Relaxed surfaces of CaSiF6 (Fm-3m)

Miller indices refer to the conventional cell with roughly a = 8.0 Å. A slab's termination, or an adsorbate's site, needn't be the most stable one. Unless it was free, the lattice is the bulk crystal's, which may come from another functional.

A (100) slab (3 Ca, 18 F and 3 Si atoms), relaxed in r2SCAN:
24
Lattice="5.5623 0 0 0 5.5623 0 0 0 26.2668" pbc="T T F"
F 0 0 7.53
Si 0 0 9.153
F 1.21 1.21 9.208
F 4.352 1.21 9.208
F 1.21 4.352 9.208
F 4.352 4.352 9.208
Ca 2.781 2.781 9.266
F 0 0 10.866
F 2.781 2.781 11.447
Ca 0 0 13.133
F 1.587 1.587 13.133
F 3.975 1.587 13.133
Si 2.781 2.781 13.133
F 1.587 3.975 13.133
F 3.975 3.975 13.133
F 2.781 2.781 14.82
F 0 0 15.401
Ca 2.781 2.781 17.001
Si 0 0 17.114
F 1.21 1.21 17.059
F 4.352 1.21 17.059
F 1.21 4.352 17.059
F 4.352 4.352 17.059
F 0 0 18.737
